Relaxed structures: I4/mmm SrGa4(101) on P63/mmc Ta3AlC2(0001)

4 cells of SrGa4(101) on 12 of Ta3AlC2(0001), with [11-1] along [11-20]; the film is strained by +0.0% and −2.8% in the plane and +1.8% along its normal. The learned potential PET-MAD placed the film on the substrate, for up to three pairs of terminations. DFT then relaxed up to 6 Å on each side of the interface, with the rest of the substrate held and the rest of the film rigid, and the same atoms of each slab alone.

The interface (24 Al, 48 C, 48 Ga, 12 Sr and 72 Ta atoms), relaxed in r2SCAN+rVV10:
204
Lattice="-6.1626 0 0 0 -16.0109 0 0 0 43.2" pbc="T T F"
Al -4.622 -13.349 6.615
Al -1.541 -13.349 6.615
Al -3.081 -10.68 6.615
Al 0 -10.68 6.615
Al -4.622 -8.012 6.615
Al -1.541 -8.012 6.615
Al -3.081 -5.343 6.615
Al 0 -5.343 6.615
Al -4.622 -2.675 6.615
Al -1.541 -2.675 6.615
Al -3.081 -0.006 6.615
Al 0 -0.006 6.615
Ta -3.085 -14.231 8.811
Ta -0.003 -14.231 8.811
Ta -4.625 -11.562 8.811
Ta -1.544 -11.562 8.811
Ta -3.085 -8.894 8.811
Ta -0.003 -8.894 8.811
Ta -4.625 -6.225 8.811
Ta -1.544 -6.225 8.811
Ta -3.085 -3.557 8.811
Ta -0.003 -3.557 8.811
Ta -4.625 -0.888 8.811
Ta -1.544 -0.888 8.811
C -4.624 -15.122 10.055
C -1.542 -15.122 10.055
C -3.083 -12.453 10.055
C -0.002 -12.453 10.055
C -4.624 -9.785 10.055
C -1.542 -9.785 10.055
C -3.083 -7.116 10.055
C -0.002 -7.116 10.055
C -4.624 -4.448 10.055
C -1.542 -4.448 10.055
C -3.083 -1.779 10.055
C -0.002 -1.779 10.055
Ta -4.622 -13.342 11.366
Ta -1.541 -13.342 11.366
Ta -3.081 -10.674 11.366
Ta 0 -10.674 11.366
Ta -4.622 -8.005 11.366
Ta -1.541 -8.005 11.366
Ta -3.081 -5.337 11.366
Ta 0 -5.337 11.366
Ta -4.622 -2.668 11.366
Ta -1.541 -2.668 11.366
Ta -3.081 0 11.366
Ta 0 0 11.366
C -3.081 -14.232 12.674
C 0 -14.232 12.674
C -4.622 -11.563 12.674
C -1.541 -11.563 12.674
C -3.081 -8.895 12.674
C 0 -8.895 12.674
C -4.622 -6.226 12.674
C -1.541 -6.226 12.674
C -3.081 -3.558 12.674
C 0 -3.558 12.674
C -4.622 -0.889 12.674
C -1.541 -0.889 12.674
Ta -4.622 -15.121 13.942
Ta -1.541 -15.121 13.942
Ta -3.081 -12.453 13.942
Ta 0 -12.453 13.942
Ta -4.622 -9.784 13.942
Ta -1.541 -9.784 13.942
Ta -3.081 -7.116 13.942
Ta 0 -7.116 13.942
Ta -4.622 -4.447 13.942
Ta -1.541 -4.447 13.942
Ta -3.081 -1.779 13.942
Ta 0 -1.779 13.942
Al -4.622 -13.342 16.155
Al -1.541 -13.342 16.155
Al -3.081 -10.674 16.155
Al 0 -10.674 16.155
Al -4.622 -8.005 16.155
Al -1.541 -8.005 16.155
Al -3.081 -5.337 16.155
Al 0 -5.337 16.155
Al -4.622 -2.668 16.155
Al -1.541 -2.668 16.155
Al -3.081 0 16.155
Al 0 0 16.155
Ta -4.622 -15.121 18.368
Ta -1.541 -15.121 18.368
Ta -3.081 -12.453 18.368
Ta 0 -12.453 18.368
Ta -4.622 -9.784 18.368
Ta -1.541 -9.784 18.368
Ta -3.081 -7.116 18.368
Ta 0 -7.116 18.368
Ta -4.622 -4.447 18.368
Ta -1.541 -4.447 18.368
Ta -3.081 -1.779 18.368
Ta 0 -1.779 18.368
C -3.089 -14.229 19.634
C -0.007 -14.228 19.633
C -4.624 -11.561 19.638
C -1.542 -11.559 19.636
C -6.158 -8.895 19.634
C -3.077 -8.892 19.637
C -4.615 -6.231 19.627
C -1.534 -6.228 19.629
C -3.085 -3.555 19.627
C -0.005 -3.553 19.628
C -4.63 -0.881 19.63
C -1.552 -0.883 19.63
Ta -0.018 -16.005 20.944
Ta -6.154 -5.33 20.943
Ta -3.067 -5.338 20.933
Ta -4.629 -2.66 20.942
Ta -1.542 -2.659 20.938
Ta -3.099 -16.006 20.963
Ta -4.635 -13.337 20.962
Ta -1.552 -13.34 20.951
Ta -3.093 -10.666 20.952
Ta -0.002 -10.674 20.964
Ta -4.617 -8.008 20.956
Ta -1.532 -8.002 20.956
C -3.101 -12.467 22.246
C -1.491 -4.454 22.229
C -4.617 -4.402 22.246
C -0.034 -1.767 22.246
C -4.659 -15.128 22.257
C -1.567 -15.116 22.263
C -0.009 -12.444 22.28
C -4.604 -9.796 22.281
C -1.548 -9.769 22.267
C -6.143 -7.109 22.273
C -3.053 -7.129 22.262
C -3.115 -1.776 22.256
Ta -4.573 -6.172 23.443
Ta -3.016 -3.582 23.425
Ta -3.135 -14.245 23.537
Ta -0.029 -14.233 23.499
Ta -4.611 -11.576 23.542
Ta -1.578 -11.559 23.461
Ta -6.137 -8.925 23.514
Ta -3.071 -8.852 23.53
Ta -1.504 -6.202 23.519
Ta -6.151 -3.528 23.516
Ta -4.681 -0.912 23.49
Ta -1.597 -0.884 23.511
Ga -4.163 -2.691 25.548
Ga -1.339 -15.14 25.598
Ga -0.195 -10.905 25.589
Ga -4.869 -7.665 25.555
Ga -6.08 -5.263 25.625
Ga -2.454 -12.66 25.709
Ga -1.39 -8.078 25.66
Ga -3.652 -0.041 25.723
Sr -2.844 -5.56 26.773
Sr -0.829 -1.966 26.821
Sr -3.652 -10.006 26.949
Sr -5.244 -13.628 26.961
Ga -2.146 -15.009 28.007
Ga -5.358 -7.129 28
Ga -0.612 -10.899 28.086
Ga -3.95 -2.932 28.054
Ga -1.289 -8.432 28.293
Ga -5.929 -4.636 28.265
Ga -2.619 -12.536 28.397
Ga -4.245 -0.458 28.374
Ga -1.828 -3.707 29.414
Ga -0.152 -15.69 29.482
Ga -4.763 -11.69 29.521
Ga -3.309 -7.694 29.504
Ga -5.386 -9.21 29.936
Ga -3.902 -5.219 29.944
Ga -2.234 -1.188 29.932
Ga -0.667 -13.214 29.976
Sr -3.777 -14.392 31.008
Sr -2.236 -10.389 31.008
Sr -0.696 -6.387 31.008
Sr -5.318 -2.384 31.008
Ga -0.643 -15.577 32.036
Ga -5.265 -11.574 32.036
Ga -3.724 -7.572 32.036
Ga -2.183 -3.569 32.036
Ga -1.119 -13.111 32.586
Ga -5.741 -9.108 32.586
Ga -4.2 -5.106 32.586
Ga -2.66 -1.103 32.586
Ga -3.255 -12.274 33.547
Ga -1.715 -8.272 33.547
Ga -0.174 -4.269 33.547
Ga -4.796 -0.266 33.547
Ga -5.288 -13.805 34.087
Ga -3.747 -9.802 34.087
Ga -2.207 -5.8 34.087
Ga -0.666 -1.797 34.087
Sr -2.272 -14.957 35.283
Sr -0.732 -10.954 35.283
Sr -5.354 -6.951 35.283
Sr -3.813 -2.949 35.283
Ga -3.745 -12.138 36.205
Ga -2.204 -8.136 36.205
Ga -0.663 -4.133 36.205
Ga -5.285 -0.13 36.205
Ga -5.646 -13.706 36.673
Ga -4.106 -9.704 36.673
Ga -2.565 -5.701 36.673
Ga -1.024 -1.698 36.673

The strained slab of I4/mmm SrGa4(101) alone (48 Ga and 12 Sr atoms), relaxed in r2SCAN+rVV10:
60
Lattice="-6.1626 0 0 0 -16.0109 0 0 0 25.6" pbc="T T F"
Ga -1.955 -15.005 7.2
Ga -0.407 -11.003 7.197
Ga -5.025 -7.004 7.191
Ga -3.498 -2.997 7.201
Ga -2.294 -12.58 7.468
Ga -0.752 -8.578 7.468
Ga -5.379 -4.58 7.469
Ga -3.841 -0.572 7.463
Sr -5.28 -13.775 8.543
Sr -3.738 -9.773 8.54
Sr -2.199 -5.77 8.542
Sr -0.66 -1.768 8.543
Ga -2.18 -14.969 9.785
Ga -0.64 -10.966 9.782
Ga -5.264 -6.964 9.777
Ga -3.722 -2.962 9.785
Ga -2.672 -12.491 10.172
Ga -1.133 -8.487 10.173
Ga -5.754 -4.487 10.173
Ga -4.213 -0.483 10.169
Ga -0.172 -15.679 11.2
Ga -4.795 -11.677 11.199
Ga -3.257 -7.673 11.199
Ga -1.713 -3.671 11.2
Ga -0.659 -13.205 11.732
Ga -5.283 -9.203 11.732
Ga -3.741 -5.2 11.732
Ga -2.201 -1.197 11.733
Sr -3.725 -14.375 12.78
Sr -2.185 -10.372 12.78
Sr -0.644 -6.37 12.78
Sr -5.266 -2.367 12.78
Ga -0.591 -15.56 13.807
Ga -5.213 -11.557 13.807
Ga -3.672 -7.554 13.807
Ga -2.132 -3.551 13.807
Ga -1.067 -13.094 14.358
Ga -5.689 -9.091 14.358
Ga -4.149 -5.088 14.358
Ga -2.608 -1.086 14.358
Ga -3.204 -12.257 15.318
Ga -1.663 -8.254 15.318
Ga -0.122 -4.252 15.318
Ga -4.744 -0.249 15.318
Ga -5.236 -13.788 15.858
Ga -3.696 -9.785 15.858
Ga -2.155 -5.782 15.858
Ga -0.614 -1.78 15.858
Sr -2.221 -14.939 17.055
Sr -0.68 -10.937 17.055
Sr -5.302 -6.934 17.055
Sr -3.761 -2.931 17.055
Ga -3.693 -12.121 17.976
Ga -2.152 -8.118 17.976
Ga -0.612 -4.116 17.976
Ga -5.234 -0.113 17.976
Ga -5.595 -13.689 18.445
Ga -4.054 -9.686 18.445
Ga -2.513 -5.684 18.445
Ga -0.973 -1.681 18.445

The interface (24 Al, 48 C, 48 Ga, 12 Sr and 72 Ta atoms), relaxed in r2SCAN+rVV10:
204
Lattice="-6.1626 0 0 0 -16.0109 0 0 0 43.2" pbc="T T F"
Al -4.622 -13.349 6.631
Al -1.541 -13.349 6.631
Al -3.081 -10.68 6.631
Al 0 -10.68 6.631
Al -4.622 -8.012 6.631
Al -1.541 -8.012 6.631
Al -3.081 -5.343 6.631
Al 0 -5.343 6.631
Al -4.622 -2.675 6.631
Al -1.541 -2.675 6.631
Al -3.081 -0.006 6.631
Al 0 -0.006 6.631
Ta -3.085 -14.231 8.826
Ta -0.003 -14.231 8.826
Ta -4.625 -11.562 8.826
Ta -1.544 -11.562 8.826
Ta -3.085 -8.894 8.826
Ta -0.003 -8.894 8.826
Ta -4.625 -6.225 8.826
Ta -1.544 -6.225 8.826
Ta -3.085 -3.557 8.826
Ta -0.003 -3.557 8.826
Ta -4.625 -0.888 8.826
Ta -1.544 -0.888 8.826
C -4.624 -15.122 10.071
C -1.542 -15.122 10.071
C -3.083 -12.453 10.071
C -0.002 -12.453 10.071
C -4.624 -9.785 10.071
C -1.542 -9.785 10.071
C -3.083 -7.116 10.071
C -0.002 -7.116 10.071
C -4.624 -4.448 10.071
C -1.542 -4.448 10.071
C -3.083 -1.779 10.071
C -0.002 -1.779 10.071
Ta -4.622 -13.342 11.382
Ta -1.541 -13.342 11.382
Ta -3.081 -10.674 11.382
Ta 0 -10.674 11.382
Ta -4.622 -8.005 11.382
Ta -1.541 -8.005 11.382
Ta -3.081 -5.337 11.382
Ta 0 -5.337 11.382
Ta -4.622 -2.668 11.382
Ta -1.541 -2.668 11.382
Ta -3.081 0 11.382
Ta 0 0 11.382
C -3.081 -14.232 12.689
C 0 -14.232 12.689
C -4.622 -11.563 12.689
C -1.541 -11.563 12.689
C -3.081 -8.895 12.689
C 0 -8.895 12.689
C -4.622 -6.226 12.689
C -1.541 -6.226 12.689
C -3.081 -3.558 12.689
C 0 -3.558 12.689
C -4.622 -0.889 12.689
C -1.541 -0.889 12.689
Ta -4.622 -15.121 13.957
Ta -1.541 -15.121 13.957
Ta -3.081 -12.453 13.957
Ta 0 -12.453 13.957
Ta -4.622 -9.784 13.957
Ta -1.541 -9.784 13.957
Ta -3.081 -7.116 13.957
Ta 0 -7.116 13.957
Ta -4.622 -4.447 13.957
Ta -1.541 -4.447 13.957
Ta -3.081 -1.779 13.957
Ta 0 -1.779 13.957
Al -4.622 -13.342 16.17
Al -1.541 -13.342 16.17
Al -3.081 -10.674 16.17
Al 0 -10.674 16.17
Al -4.622 -8.005 16.17
Al -1.541 -8.005 16.17
Al -3.081 -5.337 16.17
Al 0 -5.337 16.17
Al -4.622 -2.668 16.17
Al -1.541 -2.668 16.17
Al -3.081 0 16.17
Al 0 0 16.17
Ta -4.622 -15.121 18.384
Ta -1.541 -15.121 18.384
Ta -3.081 -12.453 18.384
Ta 0 -12.453 18.384
Ta -4.622 -9.784 18.384
Ta -1.541 -9.784 18.384
Ta -3.081 -7.116 18.384
Ta 0 -7.116 18.384
Ta -4.622 -4.447 18.384
Ta -1.541 -4.447 18.384
Ta -3.081 -1.779 18.384
Ta 0 -1.779 18.384
C -3.083 -14.23 19.65
C -0.001 -14.232 19.648
C -6.16 -3.557 19.647
C -3.077 -3.561 19.645
C -4.617 -0.891 19.647
C -1.539 -0.886 19.644
C -4.625 -11.561 19.654
C -1.543 -11.562 19.65
C -3.084 -8.893 19.655
C -0.004 -8.898 19.654
C -4.625 -6.228 19.65
C -1.542 -6.231 19.653
Ta -6.152 -16.009 20.951
Ta -4.628 -13.345 20.965
Ta -1.537 -13.337 20.974
Ta -3.079 -10.672 20.963
Ta -0.01 -10.678 20.981
Ta -4.633 -8.009 20.973
Ta -1.544 -8.013 20.973
Ta -3.089 -5.342 20.957
Ta -0.001 -5.334 20.964
Ta -4.617 -2.669 20.975
Ta -1.536 -2.67 20.951
Ta -3.081 -0.001 20.959
C -1.535 -4.423 22.249
C -4.632 -15.117 22.274
C -1.523 -15.119 22.25
C -3.069 -12.455 22.256
C -0.018 -12.468 22.301
C -4.624 -9.776 22.273
C -1.559 -9.802 22.296
C -6.159 -7.103 22.296
C -3.091 -7.141 22.275
C -4.638 -4.445 22.266
C -6.123 -1.774 22.267
C -3.079 -1.775 22.28
Ta -1.502 -0.903 23.447
Ta -0.015 -14.256 23.549
Ta -3.079 -14.237 23.515
Ta -4.622 -11.559 23.462
Ta -3.086 -8.865 23.527
Ta -0.02 -8.914 23.547
Ta -4.6 -6.205 23.519
Ta -1.555 -6.189 23.477
Ta -3.089 -3.562 23.487
Ta -0.003 -3.538 23.55
Ta -4.596 -0.869 23.549
Ta -1.558 -11.572 23.578
Ga -2.121 -15.788 25.648
Ga -1.46 -7.74 25.645
Ga -0.154 -5.363 25.622
Ga -3.475 -12.439 25.668
Ga -5.826 -10.868 25.719
Ga -4.886 -8.102 25.699
Ga -4.579 -2.96 25.725
Ga -1.862 -2.6 25.679
Ga -4.49 -14.944 25.775
Ga -1.58 -11.643 27.093
Ga -0.105 -15.726 27.232
Ga -3.128 -7.763 27.404
Ga -3.717 -10.279 27.548
Ga -2.217 -14.097 27.592
Ga -4.925 -5.939 27.601
Ga -0.182 -2.317 27.566
Sr -1.916 -5.02 28.47
Sr -3.453 -1.071 28.474
Sr -5.169 -13.032 28.613
Sr -0.391 -9.03 28.606
Ga -4.95 -3.91 29.503
Ga -0.451 -15.903 29.743
Ga -1.989 -11.858 29.687
Ga -3.549 -7.937 29.852
Ga -2.491 -14.354 30.148
Ga -4.025 -10.405 30.191
Ga -5.557 -6.334 30.161
Ga -0.843 -2.4 30.185
Ga -4.591 -15.205 31.161
Ga -6.131 -11.202 31.161
Ga -1.51 -7.2 31.161
Ga -3.05 -3.197 31.161
Ga -0.43 -13.663 31.712
Ga -1.97 -9.66 31.712
Ga -3.511 -5.658 31.712
Ga -5.052 -1.655 31.712
Sr -3.472 -12.485 32.749
Sr -5.013 -8.482 32.749
Sr -0.391 -4.479 32.749
Sr -1.932 -0.476 32.749
Ga -4.931 -15.294 33.763
Ga -0.309 -11.291 33.763
Ga -1.85 -7.288 33.763
Ga -3.391 -3.286 33.763
Ga -0.804 -13.768 34.309
Ga -2.345 -9.765 34.309
Ga -3.885 -5.763 34.309
Ga -5.426 -1.76 34.309
Ga -3.015 -14.623 35.374
Ga -4.556 -10.621 35.374
Ga -6.097 -6.618 35.374
Ga -1.475 -2.615 35.374
Ga -4.931 -13.053 36.072
Ga -0.308 -9.05 36.072
Ga -1.849 -5.048 36.072
Ga -3.39 -1.045 36.072
Sr -0.243 -15.876 36.647
Sr -1.783 -11.873 36.647
Sr -3.324 -7.87 36.647
Sr -4.864 -3.868 36.647

The strained slab of I4/mmm SrGa4(101) alone (48 Ga and 12 Sr atoms), relaxed in r2SCAN+rVV10:
60
Lattice="-6.1626 0 0 0 -16.0109 0 0 0 25.6" pbc="T T F"
Ga -3.487 -12.409 7.298
Ga -5.027 -8.405 7.298
Ga -0.405 -4.403 7.298
Ga -1.946 -0.4 7.298
Ga -3.819 -14.841 7.704
Ga -5.359 -10.838 7.704
Ga -0.738 -6.836 7.704
Ga -2.278 -2.833 7.704
Ga -6.021 -15.684 8.483
Ga -1.399 -11.681 8.483
Ga -2.94 -7.678 8.483
Ga -4.48 -3.675 8.483
Ga -1.876 -14.15 9.304
Ga -3.417 -10.147 9.304
Ga -4.957 -6.144 9.305
Ga -0.335 -2.142 9.305
Sr -5.019 -13 10.317
Sr -0.397 -8.997 10.317
Sr -1.938 -4.995 10.317
Sr -3.479 -0.992 10.317
Ga -0.37 -15.837 11.215
Ga -1.911 -11.834 11.215
Ga -3.451 -7.831 11.215
Ga -4.992 -3.829 11.215
Ga -2.364 -14.295 11.902
Ga -3.905 -10.292 11.902
Ga -5.446 -6.29 11.902
Ga -0.824 -2.287 11.902
Ga -4.543 -15.129 12.824
Ga -6.083 -11.126 12.824
Ga -1.461 -7.123 12.824
Ga -3.002 -3.121 12.824
Ga -0.381 -13.587 13.376
Ga -1.922 -9.584 13.376
Ga -3.463 -5.581 13.376
Ga -5.003 -1.579 13.376
Sr -3.424 -12.408 14.412
Sr -4.965 -8.405 14.412
Sr -0.343 -4.403 14.412
Sr -1.883 -0.4 14.412
Ga -4.883 -15.217 15.426
Ga -0.261 -11.215 15.426
Ga -1.802 -7.212 15.426
Ga -3.342 -3.209 15.426
Ga -0.756 -13.692 15.972
Ga -2.297 -9.689 15.972
Ga -3.837 -5.686 15.972
Ga -5.378 -1.684 15.972
Ga -2.967 -14.547 17.038
Ga -4.508 -10.544 17.038
Ga -6.048 -6.542 17.038
Ga -1.427 -2.539 17.038
Ga -4.882 -12.977 17.735
Ga -0.26 -8.974 17.735
Ga -1.801 -4.971 17.735
Ga -3.342 -0.968 17.735
Sr -0.194 -15.8 18.31
Sr -1.735 -11.797 18.31
Sr -3.276 -7.794 18.31
Sr -4.816 -3.791 18.31

The interface (24 Al, 48 C, 48 Ga, 12 Sr and 72 Ta atoms), relaxed in r2SCAN+rVV10:
204
Lattice="-6.1626 0 0 0 -16.0109 0 0 0 44.8" pbc="T T F"
Al -4.622 -13.349 7
Al -1.541 -13.349 7
Al -3.081 -10.68 7
Al 0 -10.68 7
Al -4.622 -8.012 7
Al -1.541 -8.012 7
Al -3.081 -5.343 7
Al 0 -5.343 7
Al -4.622 -2.675 7
Al -1.541 -2.675 7
Al -3.081 -0.006 7
Al 0 -0.006 7
Ta -3.085 -14.231 9.196
Ta -0.003 -14.231 9.196
Ta -4.625 -11.562 9.196
Ta -1.544 -11.562 9.196
Ta -3.085 -8.894 9.196
Ta -0.003 -8.894 9.196
Ta -4.625 -6.225 9.196
Ta -1.544 -6.225 9.196
Ta -3.085 -3.557 9.196
Ta -0.003 -3.557 9.196
Ta -4.625 -0.888 9.196
Ta -1.544 -0.888 9.196
C -4.624 -15.122 10.44
C -1.542 -15.122 10.44
C -3.083 -12.453 10.44
C -0.002 -12.453 10.44
C -4.624 -9.785 10.44
C -1.542 -9.785 10.44
C -3.083 -7.116 10.44
C -0.002 -7.116 10.44
C -4.624 -4.448 10.44
C -1.542 -4.448 10.44
C -3.083 -1.779 10.44
C -0.002 -1.779 10.44
Ta -4.622 -13.342 11.751
Ta -1.541 -13.342 11.751
Ta -3.081 -10.674 11.751
Ta 0 -10.674 11.751
Ta -4.622 -8.005 11.751
Ta -1.541 -8.005 11.751
Ta -3.081 -5.337 11.751
Ta 0 -5.337 11.751
Ta -4.622 -2.668 11.751
Ta -1.541 -2.668 11.751
Ta -3.081 0 11.751
Ta 0 0 11.751
C -3.081 -14.232 13.058
C 0 -14.232 13.058
C -4.622 -11.563 13.058
C -1.541 -11.563 13.058
C -3.081 -8.895 13.058
C 0 -8.895 13.058
C -4.622 -6.226 13.058
C -1.541 -6.226 13.058
C -3.081 -3.558 13.058
C 0 -3.558 13.058
C -4.622 -0.889 13.058
C -1.541 -0.889 13.058
Ta -4.622 -15.121 14.326
Ta -1.541 -15.121 14.326
Ta -3.081 -12.453 14.326
Ta 0 -12.453 14.326
Ta -4.622 -9.784 14.326
Ta -1.541 -9.784 14.326
Ta -3.081 -7.116 14.326
Ta 0 -7.116 14.326
Ta -4.622 -4.447 14.326
Ta -1.541 -4.447 14.326
Ta -3.081 -1.779 14.326
Ta 0 -1.779 14.326
Al -4.622 -13.342 16.54
Al -1.541 -13.342 16.54
Al -3.081 -10.674 16.54
Al 0 -10.674 16.54
Al -4.622 -8.005 16.54
Al -1.541 -8.005 16.54
Al -3.081 -5.337 16.54
Al 0 -5.337 16.54
Al -4.622 -2.668 16.54
Al -1.541 -2.668 16.54
Al -3.081 0 16.54
Al 0 0 16.54
Ta -4.622 -15.121 18.753
Ta -1.541 -15.121 18.753
Ta -3.081 -12.453 18.753
Ta 0 -12.453 18.753
Ta -4.622 -9.784 18.753
Ta -1.541 -9.784 18.753
Ta -3.081 -7.116 18.753
Ta 0 -7.116 18.753
Ta -4.622 -4.447 18.753
Ta -1.541 -4.447 18.753
Ta -3.081 -1.779 18.753
Ta 0 -1.779 18.753
C -6.16 -14.23 20.015
C -3.082 -14.227 20.017
C -4.622 -11.562 20.014
C -1.537 -11.559 20.012
C -6.156 -8.884 20.016
C -3.076 -8.883 20.015
C -4.62 -6.221 20.017
C -1.539 -6.222 20.013
C -3.08 -3.555 20.015
C -0.001 -3.554 20.017
C -4.623 -0.882 20.017
C -1.542 -0.878 20.02
Ta -3.086 -15.995 21.347
Ta 0 -16.003 21.347
Ta -4.62 -13.334 21.339
Ta -1.542 -13.341 21.331
Ta -6.156 -10.663 21.333
Ta -3.079 -10.665 21.298
Ta -4.616 -7.989 21.341
Ta -1.531 -7.994 21.34
Ta -6.155 -5.333 21.333
Ta -3.076 -5.333 21.344
Ta -4.62 -2.657 21.319
Ta -1.545 -2.656 21.332
C -1.562 -15.112 22.646
C -3.071 -12.434 22.619
C -4.615 -9.77 22.63
C -1.545 -9.773 22.614
C -6.122 -7.116 22.65
C -1.542 -4.451 22.648
C -4.638 -4.449 22.626
C -6.161 -1.766 22.638
C -3.079 -1.756 22.643
C -4.629 -15.12 22.69
C -6.156 -12.444 22.652
C -3.065 -7.115 22.677
Ta -1.542 -11.521 23.804
Ta -3.076 -8.926 23.842
Ta -0.012 -3.525 23.814
Ta -3.098 -14.197 23.912
Ta -0.034 -14.216 23.892
Ta -4.598 -11.554 23.886
Ta -0.01 -8.908 23.921
Ta -4.581 -6.212 23.921
Ta -1.482 -6.244 23.907
Ta -3.115 -3.559 23.852
Ta -4.607 -0.917 23.896
Ta -1.533 -0.875 23.897
Ga -4.921 -13.346 26.037
Ga -2.581 -5.133 26.023
Ga -2.849 -15.705 26.089
Ga -5.664 -7.401 26.137
Ga -2.223 -2.289 26.093
Ga -5.164 -10.083 26.159
Sr -1.834 -12.592 26.797
Sr -5.515 -4.327 26.833
Sr -2.523 -8.192 27.053
Sr -5.945 -0.224 27.081
Ga -4.939 -11.742 28.089
Ga -2.249 -3.77 28.153
Ga -2.551 -15.097 28.805
Ga -5.638 -7.013 28.801
Ga -0.962 -10.875 29.217
Ga -4.265 -2.87 29.296
Ga -2.977 -12.547 29.695
Ga -0.061 -4.591 29.738
Ga -4.45 -0.432 29.844
Ga -1.32 -8.46 29.853
Sr -6.045 -13.694 30.62
Sr -4.386 -9.671 30.647
Sr -3.027 -5.699 30.651
Sr -1.358 -1.706 30.667
Ga -2.93 -14.888 31.624
Ga -6.007 -6.889 31.631
Ga -1.382 -10.851 31.76
Ga -4.488 -2.839 31.818
Ga -3.433 -12.396 32.322
Ga -1.893 -8.393 32.322
Ga -0.352 -4.39 32.322
Ga -4.974 -0.387 32.322
Ga -0.98 -15.558 33.238
Ga -5.602 -11.556 33.238
Ga -4.061 -7.553 33.238
Ga -2.521 -3.55 33.238
Ga -1.432 -13.103 33.927
Ga -6.054 -9.101 33.927
Ga -4.513 -5.098 33.927
Ga -2.973 -1.095 33.927
Sr -4.469 -14.279 34.829
Sr -2.928 -10.276 34.829
Sr -1.388 -6.274 34.829
Sr -6.009 -2.271 34.829
Ga -1.453 -15.415 35.832
Ga -6.075 -11.412 35.832
Ga -4.534 -7.409 35.832
Ga -2.994 -3.406 35.832
Ga -1.925 -12.949 36.664
Ga -0.385 -8.946 36.664
Ga -5.007 -4.943 36.664
Ga -3.466 -0.941 36.664
Ga -4.134 -12.116 37.43
Ga -2.593 -8.113 37.43
Ga -1.053 -4.111 37.43
Ga -5.675 -0.108 37.43
Ga -6.016 -13.696 37.845
Ga -4.476 -9.693 37.845
Ga -2.935 -5.69 37.845
Ga -1.395 -1.688 37.845

The strained slab of I4/mmm SrGa4(101) alone (48 Ga and 12 Sr atoms), relaxed in r2SCAN+rVV10:
60
Lattice="-6.1626 0 0 0 -16.0109 0 0 0 25.6" pbc="T T F"
Sr -1.617 -13.181 7.275
Sr -0.077 -9.178 7.275
Sr -4.697 -5.176 7.275
Sr -3.158 -1.173 7.275
Ga -4.613 -14.368 7.905
Ga -3.073 -10.365 7.904
Ga -1.532 -6.362 7.905
Ga -6.154 -2.36 7.903
Ga -0.357 -15.936 8.596
Ga -4.98 -11.934 8.596
Ga -3.439 -7.931 8.596
Ga -1.898 -3.928 8.596
Ga -2.574 -15.098 9.591
Ga -1.033 -11.095 9.592
Ga -5.655 -7.092 9.591
Ga -4.114 -3.09 9.591
Ga -3.049 -12.624 10.191
Ga -1.508 -8.621 10.191
Ga -6.13 -4.619 10.191
Ga -4.59 -0.616 10.191
Sr -6.089 -13.799 11.204
Sr -4.548 -9.797 11.204
Sr -3.007 -5.794 11.204
Sr -1.467 -1.791 11.204
Ga -2.973 -14.977 12.227
Ga -1.432 -10.974 12.227
Ga -6.054 -6.971 12.227
Ga -4.513 -2.969 12.227
Ga -3.431 -12.513 12.79
Ga -1.89 -8.511 12.79
Ga -0.35 -4.508 12.79
Ga -4.972 -0.505 12.79
Ga -0.978 -15.676 13.707
Ga -5.6 -11.673 13.707
Ga -4.059 -7.671 13.707
Ga -2.519 -3.668 13.707
Ga -1.43 -13.221 14.396
Ga -6.052 -9.218 14.396
Ga -4.511 -5.215 14.396
Ga -2.97 -1.213 14.396
Sr -4.467 -14.397 15.297
Sr -2.926 -10.394 15.297
Sr -1.385 -6.391 15.297
Sr -6.007 -2.389 15.297
Ga -1.451 -15.532 16.3
Ga -6.073 -11.529 16.3
Ga -4.532 -7.527 16.3
Ga -2.991 -3.524 16.3
Ga -1.923 -13.066 17.132
Ga -0.383 -9.064 17.132
Ga -5.005 -5.061 17.132
Ga -3.464 -1.058 17.132
Ga -4.132 -12.234 17.899
Ga -2.591 -8.231 17.899
Ga -1.051 -4.228 17.899
Ga -5.673 -0.226 17.899
Ga -6.014 -13.813 18.314
Ga -4.474 -9.81 18.314
Ga -2.933 -5.808 18.314
Ga -1.392 -1.805 18.314
